Relaxed point defects in InAl3N4 (Cm)

Each is one defect in a periodic cell, named by the atoms that it adds and removes. Nearby atoms may have rearranged, and its site needn't be the most stable one. Unless it was free, the lattice is the bulk crystal's, which may come from another functional.

One N vacancy (Al27In9N35, charge +3), loosely relaxed in r2SCAN:
71
Lattice="0 -9.6072 0 9.1687 0 4.9334 -8.4925 -4.8036 4.9261" pbc="T T T"
In 0.019 -6.389 0.01
In 0.019 -3.218 0.01
N 1.878 -6.415 1.031
N 1.877 -3.199 1.029
N 1.85 -9.611 1.082
N -1.374 -9.608 1.523
N -1.518 -6.393 1.463
N -1.518 -3.217 1.461
Al -1.406 -7.947 2.486
Al 4.567 -6.404 2.493
Al -1.344 -4.804 2.487
Al 4.567 -3.204 2.493
Al -1.407 -1.663 2.485
Al 0.802 -9.611 2.63
Al -4.555 -11.203 2.904
Al -4.557 -8.018 2.903
Al 1.347 -6.407 2.86
Al -4.526 -4.805 2.866
Al 1.346 -3.203 2.858
N -5.506 -12.816 3.439
N 0.342 -11.232 3.434
N -5.522 -9.61 3.436
N 0.344 -7.989 3.433
N -5.505 -6.404 3.437
N 6.275 -6.407 3.43
N 0.396 -4.806 3.43
N 6.274 -3.206 3.43
N 6.345 -9.612 3.453
N -2.847 -11.2 3.621
N -2.848 -8.021 3.62
N 3.075 -6.47 3.617
N -2.817 -4.804 3.616
N 3.073 -3.136 3.616
In -2.611 -9.61 4.945
In -2.589 -6.417 4.899
In 3.273 -4.803 4.914
In -2.588 -3.192 4.902
In 3.323 -7.964 4.994
In 3.325 -1.646 4.997
Al -5.747 -12.816 5.411
Al 0.133 -11.203 5.393
Al -5.74 -9.61 5.406
Al 6.119 -9.61 5.423
Al 0.131 -8.015 5.392
Al -5.749 -6.404 5.41
Al 6.05 -6.382 5.377
Al 0.152 -4.806 5.394
Al 6.05 -3.23 5.377
N -0.74 -12.808 5.941
N -0.743 -9.609 5.941
N -0.742 -6.412 5.939
N 5.13 -4.807 5.932
N 5.185 -11.183 5.953
N 5.183 -8.038 5.951
N -4.114 -12.838 6.44
N 1.782 -11.187 6.371
N -4.122 -9.608 6.427
N 1.782 -8.028 6.37
N -4.115 -6.379 6.436
N 1.781 -4.804 6.394
Al -3.619 -4.805 7.227
Al 1.963 -12.814 7.406
Al 1.934 -9.608 7.432
Al 1.965 -6.398 7.406
Al -1.199 -12.76 7.791
Al -1.239 -9.609 7.798
Al -1.201 -6.46 7.788
N 0.499 -12.772 8.527
N 0.467 -9.607 8.544
N 0.498 -6.446 8.525
In 0.702 -4.805 9.745

One N vacancy (Al27In9N35, charge -3), loosely relaxed in r2SCAN:
71
Lattice="0 -9.6072 0 9.1687 0 4.9334 -8.4925 -4.8036 4.9261" pbc="T T T"
N 1.896 -9.609 1.036
N 1.86 -6.399 1.02
N 1.866 -3.212 1.02
N -1.47 -9.608 1.423
N -1.54 -6.45 1.416
N -1.535 -3.157 1.407
Al -1.453 -4.804 2.363
Al -1.318 -11.202 2.453
Al 4.548 -9.602 2.544
Al -1.32 -8.012 2.455
Al 4.538 -6.37 2.533
Al 4.536 -3.234 2.537
Al -4.661 -4.81 2.76
Al -4.484 -11.193 2.878
Al 1.406 -9.603 2.9
Al -4.478 -8.03 2.882
Al 1.376 -6.359 2.89
Al 1.382 -3.249 2.888
N 0.253 -4.802 3.218
N 0.4 -11.207 3.419
N -5.477 -9.613 3.443
N 6.313 -9.608 3.432
N 0.398 -8.005 3.419
N 6.307 -6.414 3.405
N 6.308 -3.193 3.407
N -5.412 -12.729 3.551
N -2.767 -11.183 3.595
N -2.764 -8.031 3.601
N -5.407 -6.505 3.566
N 3.073 -6.32 3.605
N -2.887 -4.81 3.55
N 3.075 -3.274 3.621
N 3.096 -9.593 3.691
In -2.57 -9.61 4.94
In -2.665 -6.389 4.895
In -2.675 -3.222 4.884
In 3.25 -1.698 4.944
In 3.244 -7.877 4.958
Al 0.107 -4.796 5.191
Al 0.165 -11.227 5.396
Al -5.724 -9.611 5.4
Al 6.04 -9.606 5.385
Al 0.169 -7.989 5.401
Al 5.988 -6.391 5.367
Al 5.987 -3.214 5.365
Al -5.7 -12.784 5.451
Al -5.699 -6.432 5.453
In 2.703 -4.828 5.457
N 5.148 -11.193 5.944
N -0.727 -9.608 5.949
N 5.151 -8.023 5.946
N -0.784 -6.397 5.889
N 5.186 -4.801 5.898
N -0.795 -3.208 5.883
N 1.749 -11.123 6.426
N -4.092 -9.606 6.385
N 1.741 -8.12 6.436
N -4.095 -12.803 6.46
N -4.095 -6.405 6.466
Al 2.089 -12.729 7.377
Al 2.122 -6.512 7.385
Al 1.942 -9.62 7.455
Al -1.217 -12.818 7.744
Al -1.205 -6.396 7.748
Al -1.22 -9.606 7.803
N 0.531 -12.828 8.45
N 0.547 -6.386 8.455
N 0.471 -9.612 8.588
In 0.685 -11.251 9.849
In 0.693 -7.971 9.844
In 0.742 -4.8 9.803

One N vacancy (Al27In9N35, charge +1), loosely relaxed in r2SCAN:
71
Lattice="0 -9.6072 0 9.1687 0 4.9334 -8.4925 -4.8036 4.9261" pbc="T T T"
In 0.009 -6.394 0.007
In 0.008 -3.213 0.007
N 1.873 -6.41 1.026
N 1.873 -3.203 1.026
N 1.868 -9.609 1.08
N -1.464 -9.608 1.487
N -1.52 -6.401 1.466
N -1.521 -3.209 1.466
Al -1.391 -11.236 2.475
Al -1.39 -7.982 2.476
Al 4.552 -6.404 2.51
Al -1.35 -4.805 2.482
Al 4.552 -3.205 2.508
Al 1.039 -9.609 2.756
Al -4.549 -11.21 2.856
Al -4.548 -8.011 2.856
Al 1.37 -6.403 2.873
Al -4.521 -4.807 2.871
Al 1.371 -3.208 2.873
N -5.5 -12.82 3.446
N 0.36 -11.225 3.434
N -5.51 -9.611 3.432
N 6.332 -9.609 3.443
N 0.361 -7.995 3.436
N -5.499 -6.402 3.446
N 6.281 -6.406 3.429
N 0.396 -4.806 3.429
N 6.28 -3.205 3.429
N -2.839 -11.209 3.62
N -2.835 -8.012 3.62
N 3.078 -6.461 3.645
N -2.81 -4.806 3.628
N 3.08 -3.148 3.645
In 3.282 -11.029 4.811
In 3.283 -8.185 4.814
In -2.6 -12.805 4.928
In -2.607 -9.61 4.938
In -2.596 -6.414 4.928
In 3.279 -4.804 4.932
Al -5.735 -12.808 5.408
Al 0.162 -11.212 5.41
Al -5.734 -9.61 5.394
Al 6.051 -9.609 5.416
Al 0.163 -8.009 5.411
Al -5.735 -6.411 5.408
Al 6.019 -6.407 5.389
Al 0.16 -4.806 5.398
Al 6.019 -3.206 5.389
N -0.736 -12.809 5.944
N 5.135 -11.203 5.928
N -0.734 -9.611 5.941
N 5.137 -8.016 5.929
N -0.733 -6.411 5.944
N 5.14 -4.807 5.946
N -4.117 -12.832 6.444
N 1.811 -11.203 6.363
N -4.119 -9.609 6.424
N 1.811 -8.016 6.367
N -4.116 -6.385 6.439
N 1.777 -4.806 6.405
Al 1.967 -12.804 7.392
Al 1.945 -9.609 7.406
Al 1.966 -6.416 7.393
Al -3.776 -4.806 7.367
Al -1.209 -12.785 7.798
Al -1.236 -9.608 7.799
Al -1.208 -6.433 7.798
N 0.5 -12.789 8.534
N 0.476 -9.607 8.538
N 0.498 -6.423 8.538
In 0.685 -4.802 9.808

One N vacancy (Al27In9N35, charge -1), loosely relaxed in r2SCAN:
71
Lattice="0 -9.6072 0 9.1687 0 4.9334 -8.4925 -4.8036 4.9261" pbc="T T T"
In 0.003 -3.213 0.019
In -0.01 -0.014 0.01
N 1.882 -6.403 1.018
N 1.874 -3.201 1.033
N 1.849 -9.606 1.102
N -1.573 -3.228 1.427
N -1.544 -9.625 1.462
N -1.486 -6.39 1.466
Al -1.452 -1.642 2.443
Al -1.401 -8.01 2.466
Al 4.54 -6.393 2.507
Al -1.352 -4.804 2.481
Al 4.541 -3.179 2.521
Al 4.711 -9.502 2.605
Al -4.599 -11.208 2.798
Al 1.196 -9.737 2.939
Al -4.513 -7.99 2.887
Al 1.352 -6.44 2.871
Al -4.515 -4.808 2.879
Al 1.341 -3.234 2.881
N -5.507 -12.832 3.445
N -5.512 -9.595 3.428
N 0.344 -8.021 3.405
N 6.294 -6.404 3.434
N 0.376 -4.835 3.429
N 6.29 -3.202 3.41
N 0.192 -1.739 3.398
N -5.485 -6.396 3.473
N -2.903 -11.211 3.588
N 3.056 -6.412 3.63
N -2.804 -4.819 3.636
N 3.063 -3.188 3.635
N -2.814 -7.992 3.678
In 3.036 -10.9 4.624
In 3.468 -8.17 4.73
In -2.599 -12.793 4.914
In -8.466 -11.188 4.919
In -2.592 -9.632 4.925
In 3.275 -4.793 4.939
In -2.599 -6.395 4.993
Al -5.741 -12.824 5.419
Al 0.172 -11.229 5.384
Al -5.723 -9.604 5.392
Al 5.973 -9.597 5.371
Al 0.216 -8.039 5.359
Al 6.049 -6.385 5.42
Al 0.162 -4.823 5.397
Al 5.962 -3.17 5.365
Al -5.732 -6.378 5.453
N 5.032 -11.192 5.864
N -0.72 -9.625 5.934
N -0.696 -6.442 5.939
N -0.734 -3.216 5.948
N 5.228 -7.946 6.032
N 5.137 -4.795 5.952
N 1.888 -8.024 6.304
N -4.104 -12.801 6.412
N 1.8 -11.229 6.403
N -4.104 -9.585 6.414
N 1.775 -4.821 6.415
N -4.115 -6.317 6.51
Al 1.959 -9.602 7.373
Al 1.991 -6.444 7.385
Al 1.968 -3.213 7.403
Al -1.174 -12.795 7.805
Al -1.226 -9.607 7.788
Al -1.164 -6.432 7.795
N -2.041 -4.815 8.35
N 0.489 -9.591 8.524
N 0.539 -6.432 8.545
N 0.521 -12.806 8.564

One N vacancy (Al27In9N35, charge +2, atomic moments summing to 0.6 μB), loosely relaxed in r2SCAN:
71
Lattice="0 -9.6072 0 9.1687 0 4.9334 -8.4925 -4.8036 4.9261" pbc="T T T"
In 0.014 -6.391 0.012
In 0.014 -3.216 0.013
N 1.876 -6.411 1.031
N 1.875 -3.202 1.03
N 1.853 -9.61 1.074
N -1.402 -9.608 1.512
N -1.519 -6.396 1.465
N -1.52 -3.215 1.464
Al -1.397 -7.958 2.485
Al 4.557 -6.401 2.503
Al -1.344 -4.805 2.486
Al 4.557 -3.207 2.503
Al -1.399 -1.652 2.484
Al 0.856 -9.61 2.654
Al -4.556 -11.209 2.877
Al -4.556 -8.014 2.877
Al 1.364 -6.405 2.871
Al -4.522 -4.807 2.87
Al 1.363 -3.206 2.871
N -5.502 -12.82 3.445
N 0.351 -11.232 3.437
N -5.518 -9.611 3.433
N 0.352 -7.988 3.438
N -5.501 -6.402 3.444
N 6.277 -6.407 3.429
N 0.4 -4.806 3.432
N 6.277 -3.205 3.429
N 6.35 -9.61 3.453
N -2.845 -11.207 3.621
N -2.844 -8.014 3.621
N 3.08 -6.464 3.641
N -2.81 -4.806 3.624
N 3.079 -3.144 3.64
In 3.307 -11.108 4.881
In -2.606 -9.611 4.94
In 3.307 -8.106 4.881
In -2.596 -6.413 4.919
In 3.275 -4.803 4.933
In -2.596 -3.198 4.921
Al -5.741 -12.812 5.413
Al 0.151 -11.209 5.403
Al -5.737 -9.61 5.398
Al 6.089 -9.61 5.423
Al 0.15 -8.01 5.403
Al -5.743 -6.409 5.412
Al 6.034 -6.392 5.382
Al 0.155 -4.806 5.398
Al 6.033 -3.219 5.382
N -0.738 -12.808 5.942
N 5.168 -11.195 5.944
N -0.737 -9.61 5.941
N 5.169 -8.024 5.944
N -0.739 -6.412 5.941
N 5.136 -4.806 5.942
N -4.116 -12.835 6.445
N 1.804 -11.195 6.364
N -4.121 -9.608 6.422
N 1.802 -8.023 6.366
N -4.116 -6.383 6.441
N 1.776 -4.805 6.403
Al -3.705 -4.806 7.314
Al 1.97 -12.806 7.393
Al 1.937 -9.608 7.418
Al 1.972 -6.411 7.393
Al -1.206 -12.771 7.792
Al -1.241 -9.609 7.798
Al -1.206 -6.447 7.792
N 0.501 -12.773 8.524
N 0.469 -9.607 8.542
N 0.501 -6.441 8.526
In 0.692 -4.801 9.761

One N vacancy (Al27In9N35, charge -2, atomic moments summing to 0.5 μB), loosely relaxed in r2SCAN:
71
Lattice="0 -9.6072 0 9.1687 0 4.9334 -8.4925 -4.8036 4.9261" pbc="T T T"
N 1.895 -9.608 1.03
N 1.867 -6.403 1.022
N 1.87 -3.206 1.02
N -1.472 -9.607 1.434
N -1.555 -6.438 1.418
N -1.552 -3.171 1.411
Al -1.443 -4.805 2.377
Al -1.324 -11.208 2.456
Al 4.555 -9.607 2.531
Al -1.328 -8.006 2.457
Al 4.536 -6.371 2.537
Al 4.532 -3.24 2.539
Al -4.635 -4.801 2.795
Al -4.478 -11.182 2.878
Al 1.388 -9.609 2.885
Al -4.482 -8.032 2.874
Al 1.374 -6.368 2.882
Al 1.374 -3.241 2.878
N 0.267 -4.805 3.222
N 0.4 -11.215 3.418
N -5.482 -9.61 3.437
N 6.309 -9.61 3.43
N 0.399 -8.004 3.418
N 6.301 -6.412 3.406
N 6.299 -3.198 3.408
N -5.413 -12.731 3.536
N -5.418 -6.484 3.532
N -2.766 -11.181 3.607
N -2.772 -8.027 3.606
N 3.072 -6.324 3.65
N -2.881 -4.804 3.56
N 3.086 -9.606 3.661
N 3.066 -3.284 3.657
In -2.569 -9.604 4.949
In 3.264 -7.938 4.938
In -2.66 -6.392 4.901
In -2.662 -3.213 4.897
In 3.267 -1.662 4.938
Al 0.106 -4.81 5.18
In 2.749 -4.809 5.333
Al -5.7 -12.789 5.448
Al 0.173 -11.235 5.396
Al -5.727 -9.61 5.396
Al 6.051 -9.608 5.385
Al 0.174 -7.986 5.395
Al -5.705 -6.425 5.443
Al 5.98 -6.39 5.365
Al 5.979 -3.22 5.365
N 5.15 -11.195 5.943
N -0.709 -9.611 5.946
N 5.148 -8.024 5.94
N -0.768 -6.391 5.889
N 5.107 -4.804 5.896
N -0.767 -3.227 5.886
N 1.773 -11.171 6.429
N -4.102 -9.608 6.394
N 1.77 -8.056 6.429
N -4.097 -12.802 6.465
N -4.103 -6.416 6.465
Al 2.091 -12.771 7.428
Al 1.95 -9.612 7.437
Al 2.094 -6.451 7.417
Al -1.212 -12.818 7.753
Al -1.216 -9.609 7.801
Al -1.212 -6.398 7.753
N 0.529 -12.821 8.468
N 0.535 -6.388 8.464
N 0.483 -9.606 8.573
In 0.732 -4.802 9.812
In 0.679 -11.234 9.856
In 0.683 -7.977 9.851

One Al vacancy (Al26In9N36, charge -3), relaxed in r2SCAN:
71
Lattice="0 -9.6072 0 9.1687 0 4.9334 -8.4925 -4.8036 4.9261" pbc="T T T"
In 0.003 -6.399 0.036
In 0.002 -3.206 0.034
N -1.561 -6.435 1.439
N -1.561 -3.172 1.44
N -1.508 -9.608 1.457
Al -1.383 -4.803 2.436
Al -1.353 -11.208 2.477
Al 4.557 -9.607 2.486
Al -1.352 -8.007 2.476
Al 4.55 -6.409 2.484
Al 4.549 -3.198 2.484
Al 1.33 -6.375 2.819
Al 1.328 -3.236 2.818
Al -4.502 -11.201 2.894
Al 1.365 -9.609 2.854
Al -4.502 -8.017 2.893
N 0.382 -4.807 3.018
N 0.387 -11.206 3.398
N -5.495 -9.609 3.422
N 0.388 -8.014 3.398
N -5.473 -12.715 3.5
N 6.268 -9.61 3.453
N -5.475 -6.505 3.499
N 6.249 -6.395 3.454
N -2.926 -4.801 3.52
N 6.247 -3.217 3.455
N -2.797 -11.194 3.623
N 3.074 -9.608 3.617
N -2.797 -8.019 3.621
N 3.049 -6.414 3.59
N 3.046 -3.195 3.589
In -2.55 -9.606 4.95
In 3.273 -7.995 4.927
In -2.53 -6.337 4.897
In 3.144 -4.804 4.904
In -2.53 -3.265 4.9
In 3.271 -1.614 4.927
Al -5.689 -12.802 5.391
Al 0.135 -11.233 5.408
Al -5.729 -9.608 5.383
Al 6.035 -9.61 5.391
Al 0.135 -7.988 5.408
Al -5.69 -6.414 5.391
Al 6 -6.393 5.382
Al 6 -3.219 5.383
N -6.593 -11.228 5.904
N 5.13 -11.204 5.949
N -0.696 -9.611 5.949
N -6.594 -7.989 5.904
N 5.131 -8.016 5.949
N -6.605 -4.805 5.927
N 5.119 -4.807 5.867
N -0.839 -12.617 6.019
N -0.845 -6.61 6.019
N -4.095 -12.816 6.409
N 1.783 -11.204 6.41
N -4.106 -9.607 6.396
N 1.784 -8.012 6.408
N -4.094 -6.398 6.408
N 2.36 -4.804 6.78
Al 1.938 -9.608 7.417
Al 1.967 -12.779 7.465
Al 1.964 -6.437 7.464
Al 4.394 -4.806 7.681
Al -1.242 -12.794 7.774
Al -1.241 -9.609 7.795
Al -1.245 -6.425 7.773
N 0.468 -12.793 8.562
N 0.472 -9.607 8.56
N 0.465 -6.42 8.559
In 0.694 -4.804 9.841

One Al vacancy (Al26In9N36, charge -2, atomic moments summing to 0.7 μB), relaxed in r2SCAN:
71
Lattice="0 -9.6072 0 9.1687 0 4.9334 -8.4925 -4.8036 4.9261" pbc="T T T"
In 0.006 -6.399 0.031
In 0.005 -3.207 0.029
N -1.552 -6.434 1.44
N -1.551 -3.174 1.44
N -1.499 -9.608 1.455
Al -1.368 -4.804 2.431
Al -1.345 -11.207 2.471
Al 4.554 -9.606 2.487
Al -1.345 -8.008 2.47
Al 4.544 -6.406 2.484
Al 4.543 -3.201 2.484
Al 1.335 -6.373 2.823
Al 1.334 -3.238 2.823
Al -4.503 -11.199 2.888
Al 1.374 -9.609 2.85
Al -4.503 -8.021 2.888
N 0.382 -4.807 3.059
N 0.392 -11.204 3.406
N -5.494 -9.61 3.42
N 6.272 -9.608 3.45
N 0.392 -8.015 3.405
N -5.468 -12.718 3.498
N -5.468 -6.502 3.498
N 6.248 -6.392 3.451
N -2.917 -4.803 3.516
N 6.248 -3.217 3.451
N -2.792 -11.195 3.617
N 3.078 -9.608 3.617
N -2.792 -8.023 3.616
N 3.051 -6.416 3.592
N 3.049 -3.193 3.591
In -2.574 -9.609 4.944
In 3.284 -7.995 4.925
In -2.578 -6.347 4.873
In 3.151 -4.805 4.904
In -2.572 -3.26 4.878
In 3.283 -1.613 4.926
Al -5.694 -12.8 5.392
Al 0.166 -11.209 5.382
Al -5.733 -9.608 5.383
Al 6.039 -9.609 5.4
Al 0.169 -8.012 5.381
Al -5.694 -6.415 5.393
Al 6.004 -6.392 5.389
Al 6.004 -3.218 5.39
N -6.596 -11.227 5.908
N 5.138 -11.203 5.95
N -6.597 -7.99 5.908
N 5.138 -8.015 5.949
N -6.601 -4.805 5.927
N 5.123 -4.806 5.871
N -0.881 -12.563 6.028
N -0.722 -9.609 5.953
N -0.89 -6.664 6.027
N -4.09 -12.815 6.407
N 1.783 -11.206 6.404
N -4.11 -9.607 6.397
N 1.783 -8.009 6.403
N -4.09 -6.398 6.407
N 2.337 -4.804 6.768
Al 1.942 -9.608 7.416
Al 1.977 -12.777 7.468
Al 1.979 -6.438 7.469
Al 4.392 -4.804 7.675
Al -1.253 -12.789 7.817
Al -1.243 -9.609 7.806
Al -1.255 -6.426 7.819
N 0.466 -6.419 8.549
N 0.467 -12.795 8.552
N 0.473 -9.607 8.554
In 0.702 -4.804 9.838

One In vacancy (Al27In8N36, charge -3), loosely relaxed in r2SCAN:
71
Lattice="0 -9.6072 0 9.1687 0 4.9334 -8.4925 -4.8036 4.9261" pbc="T T T"
N 1.868 -6.403 1.011
N 1.868 -3.204 1.01
N -1.512 -9.606 1.519
N -1.514 -6.4 1.482
N -1.514 -3.205 1.481
Al -1.345 -11.165 2.444
Al -1.342 -8.047 2.445
Al 4.492 -9.607 2.461
Al 4.546 -6.408 2.476
Al -1.337 -4.803 2.465
Al 4.546 -3.198 2.476
Al 1.321 -9.608 2.763
Al -4.517 -11.213 2.855
Al -4.516 -8.002 2.855
Al 1.363 -6.416 2.854
Al -4.525 -4.804 2.864
Al 1.363 -3.193 2.853
N -5.489 -12.81 3.403
N 0.383 -11.222 3.433
N -5.495 -9.607 3.417
N 6.223 -9.609 3.401
N 0.384 -7.994 3.434
N -5.489 -6.406 3.403
N 6.268 -6.403 3.427
N 0.394 -4.804 3.418
N 6.268 -3.207 3.427
N -2.815 -11.217 3.623
N 3.038 -9.606 3.615
N -2.814 -7.996 3.622
N 3.078 -6.407 3.614
N -2.81 -4.802 3.604
N 3.078 -3.198 3.613
In 3.291 -11.191 4.932
In -2.595 -9.606 4.919
In 3.289 -8.021 4.933
In -2.609 -6.399 4.929
In 3.293 -4.802 4.924
In -2.609 -3.206 4.931
Al -5.793 -12.86 5.384
Al 0.164 -11.217 5.392
Al -5.76 -9.607 5.383
Al 6.155 -9.609 5.391
Al 0.164 -7.998 5.393
Al -5.79 -6.354 5.384
Al 6.053 -6.409 5.391
Al 0.157 -4.804 5.387
Al 6.053 -3.2 5.391
N 5.16 -8.004 5.933
N -0.742 -6.398 5.919
N -6.566 -4.804 5.95
N 5.154 -4.805 5.938
N -0.741 -3.211 5.919
N 5.16 -1.605 5.934
N -0.729 -9.609 5.953
N -4.121 -12.793 6.387
N 1.782 -11.208 6.406
N -4.12 -9.606 6.391
N 1.78 -8.005 6.408
N -4.12 -6.419 6.387
N 1.783 -4.803 6.37
Al 1.914 -9.607 7.442
Al 1.896 -12.844 7.461
Al 1.896 -6.367 7.462
Al -1.197 -12.853 7.822
Al -1.207 -9.608 7.828
Al -1.198 -6.364 7.822
N 0.455 -12.848 8.519
N 0.454 -6.36 8.521
N 0.482 -9.607 8.619
In 0.668 -11.349 9.847
In 0.669 -7.861 9.844

One In vacancy (Al27In8N36, charge -2, atomic moments summing to 0.7 μB), loosely relaxed in r2SCAN:
71
Lattice="0 -9.6072 0 9.1687 0 4.9334 -8.4925 -4.8036 4.9261" pbc="T T T"
In -0.004 -6.544 0.005
N 1.868 -6.409 1.006
N 1.866 -3.198 1.005
N -1.506 -9.606 1.499
N -1.51 -6.406 1.477
N -1.509 -3.199 1.475
Al -1.343 -11.16 2.446
Al -1.343 -8.053 2.447
Al 4.474 -9.607 2.462
Al 4.548 -6.411 2.475
Al -1.332 -4.801 2.463
Al 4.547 -3.194 2.476
Al 1.316 -9.607 2.765
Al -4.513 -11.211 2.86
Al -4.514 -8.004 2.859
Al 1.365 -6.419 2.858
Al -4.514 -4.804 2.86
Al 1.364 -3.19 2.857
N -5.487 -12.813 3.406
N 0.381 -11.221 3.437
N -5.496 -9.608 3.422
N 6.211 -9.61 3.409
N 0.382 -7.995 3.436
N -5.488 -6.402 3.405
N 6.287 -6.412 3.429
N 0.397 -4.805 3.415
N 6.283 -3.199 3.428
N -2.811 -11.215 3.623
N 3.026 -9.609 3.627
N -2.813 -7.997 3.622
N 3.081 -6.413 3.613
N -2.802 -4.801 3.601
N 3.079 -3.193 3.614
In 3.279 -11.194 4.941
In -2.597 -9.605 4.921
In 3.279 -8.021 4.939
In -2.609 -6.399 4.923
In 3.308 -4.803 4.908
In -2.607 -3.205 4.926
In 9.164 -3.046 4.932
Al -5.781 -12.863 5.389
Al 0.156 -11.215 5.39
Al -5.756 -9.606 5.386
Al 6.136 -9.609 5.404
Al 0.157 -7.999 5.39
Al -5.781 -6.351 5.388
Al 6.05 -6.414 5.397
Al 0.16 -4.805 5.378
Al 6.051 -3.195 5.395
N 5.151 -8.005 5.937
N -0.742 -6.396 5.928
N -6.579 -4.802 5.942
N 5.161 -4.805 5.935
N -0.738 -3.213 5.933
N 5.152 -1.605 5.938
N -0.73 -9.608 5.955
N -4.114 -12.796 6.389
N 1.763 -11.219 6.434
N -4.118 -9.606 6.399
N 1.765 -7.998 6.43
N -4.115 -6.417 6.388
N 1.794 -4.805 6.354
Al 1.923 -9.607 7.449
Al 1.937 -6.354 7.436
Al 1.946 -3.257 7.432
Al -1.251 -12.871 7.801
Al -1.215 -9.607 7.82
Al -1.244 -6.351 7.801
N 0.457 -12.89 8.504
N 0.454 -6.314 8.504
N 0.48 -9.606 8.626

One interstitial N atom (Al27In9N37, charge +1, atomic moments summing to 1.4 μB), loosely relaxed in r2SCAN:
73
Lattice="0 -9.6072 0 9.1687 0 4.9334 -8.4925 -4.8036 4.9261" pbc="T T T"
In -0.01 -9.579 0.026
N 1.863 -9.59 1.039
N 1.863 -3.17 1.005
N -1.567 -9.583 1.443
N -1.613 -6.288 1.368
N -1.529 -3.154 1.464
Al -1.672 -7.912 2.253
Al -1.375 -11.173 2.475
Al 4.568 -9.591 2.476
Al 4.522 -6.385 2.465
Al -1.389 -4.751 2.455
Al 4.532 -3.178 2.484
Al 1.436 -6.149 2.733
Al -4.522 -11.187 2.879
Al 1.502 -9.827 2.872
Al -4.584 -7.972 2.859
N 0.15 -7.597 2.946
Al -4.535 -4.771 2.868
Al 1.346 -3.181 2.856
N -5.514 -12.788 3.432
N 0.364 -11.233 3.432
N -5.498 -9.588 3.421
N 6.266 -9.586 3.425
N -5.511 -6.361 3.437
N 6.224 -6.397 3.418
N 0.356 -4.748 3.409
N 6.254 -3.181 3.443
N -2.815 -11.177 3.629
N -2.875 -7.971 3.613
N 3.036 -6.389 3.603
N -2.823 -4.776 3.615
N 3.05 -3.184 3.605
N 3.145 -9.635 3.65
N 0.568 -8.413 3.879
In -2.612 -12.782 4.934
In -2.597 -9.567 4.923
In 3.232 -7.994 4.927
In -2.594 -6.381 4.921
In 9.147 -6.373 4.928
In 3.248 -4.778 4.932
In 9.158 -3.176 4.935
In 3.287 -1.627 4.976
Al -5.712 -9.548 5.349
Al 5.953 -6.338 5.333
Al -5.737 -12.782 5.387
Al 0.134 -11.213 5.422
Al 5.987 -9.6 5.36
Al -5.723 -6.381 5.379
Al 0.143 -4.797 5.405
Al 6.021 -3.173 5.399
Al 0.14 -8.049 5.737
N -6.607 -11.139 5.863
N 5.135 -7.97 5.939
N 5.098 -4.757 5.938
N -0.751 -12.814 5.952
N 5.139 -11.19 5.96
N -0.783 -9.642 6.018
N -0.74 -6.411 5.965
N -4.132 -12.794 6.402
N 1.757 -11.189 6.418
N -4.121 -9.577 6.394
N -4.109 -6.383 6.393
N 1.754 -4.785 6.413
N 1.825 -7.988 6.508
Al 1.922 -12.792 7.429
Al 1.951 -9.616 7.464
Al 1.943 -6.355 7.46
Al -1.255 -12.793 7.803
Al -1.291 -9.615 7.846
Al -1.261 -6.374 7.829
N 0.445 -9.576 8.544
N 0.454 -12.788 8.561
N 0.455 -6.37 8.561

One interstitial N atom (Al27In9N37, charge +3), loosely relaxed in r2SCAN:
73
Lattice="0 -9.6072 0 9.1687 0 4.9334 -8.4925 -4.8036 4.9261" pbc="T T T"
In 0.026 -9.604 0.041
In 0.025 -6.403 0.043
N 1.912 -9.578 1.028
N 1.91 -6.438 1.027
N 1.87 -3.203 1.028
N -1.463 -9.594 1.496
N -1.466 -6.416 1.496
N -1.454 -3.202 1.505
Al -1.296 -11.217 2.514
Al -1.313 -8.005 2.533
Al 4.439 -6.248 2.53
Al -1.293 -4.795 2.514
Al 4.576 -3.201 2.508
Al 4.44 -0.153 2.529
Al -4.459 -11.197 2.939
Al 1.352 -9.588 2.895
Al -4.491 -8.007 2.91
Al 1.354 -6.426 2.894
Al -4.458 -4.817 2.939
Al 1.411 -3.203 2.887
N 0.423 -11.208 3.447
N 0.425 -4.807 3.447
N -5.424 -12.812 3.497
N -5.456 -9.609 3.466
N 0.39 -8.007 3.476
N -5.456 -6.407 3.466
N 6.309 -3.203 3.467
N 6.114 -9.747 3.57
N -2.781 -8.007 3.642
N 6.111 -6.267 3.57
N 3.119 -3.2 3.643
N -2.74 -11.214 3.681
N 3.03 -9.601 3.653
N 3.031 -6.409 3.656
N -2.738 -4.8 3.68
In -8.473 -8.005 4.926
In 3.402 -4.808 4.93
In -2.474 -3.203 4.949
In 3.403 -1.592 4.929
In -2.551 -9.592 4.965
In 3.287 -8.005 4.973
In -2.549 -6.42 4.965
Al -5.678 -12.81 5.425
Al 0.337 -11.079 5.359
Al -5.718 -9.58 5.39
Al -5.716 -6.433 5.39
Al 0.338 -4.935 5.36
Al 6.038 -9.644 5.515
Al 0.18 -8.008 5.454
Al 6.036 -6.369 5.514
Al 6.089 -3.203 5.456
N 5.194 -11.235 6.042
N -0.695 -9.631 5.995
N 5.17 -8.007 5.973
N -0.693 -6.385 5.995
N 5.192 -4.779 6.042
N -0.417 -3.206 5.979
N 1.899 -11.178 6.41
N -4.108 -9.568 6.389
N -4.106 -6.441 6.39
N 1.898 -4.834 6.411
N 1.797 -8.007 6.462
N -3.833 -12.806 6.625
Al 2.207 -3.203 7.283
N -0.515 -12.805 7.351
Al 2.008 -9.603 7.456
Al 2.01 -6.41 7.454
Al -1.238 -9.604 7.844
Al -1.235 -6.41 7.843
Al -2.269 -12.81 7.964
N 0.511 -12.8 8.14
N 0.498 -9.663 8.566
N 0.5 -6.347 8.566
